Relaxed structures: SrRh2As2

In SrRh2As2, one Sr atom in 8 was replaced by Y or La. All runs used one cell of 40 atoms, in which the atoms and the lattice relaxed.

Y substituting for Sr in SrRh2As2 (P21/c), 1 in 8, relaxed in r2SCAN:
40
Lattice="-8.4486 -0.0297 -0.0001 3.4136 -0.0401 8.3959 0.0395 11.1913 -0.0694" pbc="T T T"
As -7.375 1.312 0.892
As -3.104 1.307 0.89
As -7.756 4.587 0.948
As -3.521 4.618 0.915
Rh -1.018 -0.01 0.966
Rh -5.243 0.063 0.965
Sr -7.46 8.408 1.082
Sr -3.255 8.424 1.072
Rh -1.433 5.758 1.246
Rh -5.657 5.727 1.257
Rh -3.142 0.054 2.933
Rh 1.062 0.083 2.923
Sr -5.537 2.816 3.043
Sr -1.313 2.836 3.035
As -5.235 10.122 3.127
Rh -3.592 5.686 3.193
Rh 0.624 5.72 3.217
As -0.988 10.09 3.182
As -5.751 6.984 3.308
As -1.484 7.007 3.291
As -3.956 0.896 5.119
As 0.288 0.94 5.127
As -3.521 4.216 5.096
As 0.684 4.236 5.121
Rh -5.663 5.493 5.197
Rh -1.426 5.549 5.198
Y 0.507 8.341 5.236
Sr -3.701 8.289 5.294
Rh -6.049 10.896 5.332
Rh -1.789 10.965 5.353
Rh 0.643 5.557 7.122
Sr -1.719 2.695 7.239
Sr 2.487 2.708 7.242
Rh -3.57 5.422 7.154
Rh -3.967 11.001 7.294
Rh 0.268 10.993 7.288
As -1.5 6.616 7.444
As 2.758 6.622 7.446
As -1.849 9.728 7.387
As 2.344 9.671 7.353

Y substituting for Sr in SrRh2As2 (P21/c), 1 in 8, relaxed in PBEsol:
40
Lattice="-8.4237 -0.0185 -0.0063 3.4097 -0.0264 8.3751 0.0258 10.8411 -0.047" pbc="T T T"
As -7.36 1.327 0.895
As -3.107 1.318 0.891
As -7.736 4.423 0.934
As -3.519 4.444 0.908
Rh -1.022 -0.002 0.975
Rh -5.234 0.066 0.972
Sr -7.455 8.161 1.093
Sr -3.259 8.169 1.089
Rh -5.644 5.565 1.247
Rh -1.431 5.578 1.242
Rh -3.134 0.066 2.93
Rh 1.058 0.082 2.926
Sr -5.531 2.744 3.039
Sr -1.32 2.756 3.035
Rh -3.579 5.515 3.177
Rh 0.628 5.541 3.204
As -5.238 9.783 3.156
As -1.009 9.751 3.21
As -5.72 6.826 3.29
As -1.47 6.838 3.275
As -3.945 0.917 5.104
As 0.284 0.953 5.113
As -3.519 4.057 5.085
As 0.679 4.066 5.109
Rh -5.647 5.348 5.181
Rh -1.418 5.387 5.183
Sr -3.68 8.044 5.287
Y 0.521 8.063 5.256
Rh -6.047 10.574 5.347
Rh -1.801 10.633 5.372
Rh -3.554 5.278 7.129
Rh 0.649 5.387 7.105
Sr -1.717 2.625 7.221
Sr 2.476 2.63 7.227
Rh -3.966 10.685 7.302
Rh 0.256 10.666 7.296
As -1.486 6.46 7.422
As 2.752 6.459 7.433
As 2.335 9.343 7.373
As -1.855 9.396 7.402

La substituting for Sr in SrRh2As2 (P21/c), 1 in 8, relaxed in r2SCAN:
40
Lattice="-8.4494 -0.006 -0.0027 3.4164 -0.0027 8.3983 0.0077 11.3224 -0.0068" pbc="T T T"
As -7.371 1.356 0.915
As -3.127 1.366 0.924
As -7.752 4.667 0.931
Rh -5.256 0.089 0.992
Rh -1.032 0.053 0.998
As -3.548 4.671 0.951
Sr -7.52 8.536 1.125
Sr -3.293 8.542 1.137
Rh -5.662 5.838 1.238
Rh -1.439 5.792 1.249
Rh -3.172 0.1 2.954
Rh 1.048 0.108 2.951
Sr -5.547 2.88 3.05
Sr -1.327 2.881 3.058
Rh 0.634 5.737 3.201
Rh -3.598 5.777 3.205
As -5.294 10.29 3.228
As -1.472 7.037 3.293
As -5.749 7.064 3.299
As -1.057 10.277 3.255
As -3.951 0.99 5.137
As 0.276 0.99 5.143
As -3.543 4.29 5.11
As 0.691 4.281 5.124
Rh -5.665 5.581 5.197
Rh -1.429 5.569 5.2
Sr -3.703 8.437 5.331
La 0.509 8.445 5.326
Rh -6.072 11.147 5.427
Rh -1.841 11.171 5.437
Rh -3.574 5.557 7.141
Rh 0.644 5.544 7.152
Sr -1.732 2.775 7.259
Sr 2.498 2.767 7.259
As -1.468 6.706 7.427
As 2.736 6.685 7.445
Rh -4 11.209 7.384
Rh 0.227 11.229 7.389
As -1.884 9.93 7.471
As 2.31 9.913 7.466

La substituting for Sr in SrRh2As2 (P21/c), 1 in 8, relaxed in PBEsol:
40
Lattice="-8.4212 -0.0082 -0.0059 3.4082 -0.002 8.3726 0.0108 10.9744 -0.0072" pbc="T T T"
As -7.349 1.356 0.91
As -3.122 1.369 0.918
As -7.73 4.489 0.919
As -3.538 4.492 0.937
Rh -5.239 0.081 0.991
Rh -1.029 0.05 0.998
Sr -7.486 8.277 1.121
Sr -3.272 8.28 1.126
Rh -1.437 5.616 1.245
Rh -5.647 5.657 1.235
Rh -3.155 0.1 2.94
Rh 1.05 0.108 2.943
Sr -5.534 2.794 3.039
Sr -1.328 2.796 3.047
Rh -3.583 5.595 3.187
Rh 0.634 5.561 3.188
As -5.268 9.941 3.224
As -5.722 6.892 3.287
As -1.464 6.865 3.281
As -1.047 9.932 3.251
As -3.941 0.988 5.113
As 0.27 0.993 5.12
As -3.529 4.113 5.089
As 0.691 4.104 5.103
Rh -5.642 5.411 5.179
Rh -1.42 5.401 5.184
Sr -3.677 8.172 5.311
La 0.526 8.176 5.311
Rh -6.052 10.804 5.411
Rh -1.834 10.824 5.423
Rh -3.553 5.381 7.114
Rh 0.651 5.371 7.125
Sr -1.731 2.686 7.236
Sr 2.485 2.68 7.238
As -1.456 6.528 7.41
As 2.736 6.511 7.428
As -1.87 9.577 7.449
As 2.315 9.565 7.445
Rh -3.981 10.867 7.357
Rh 0.232 10.884 7.363
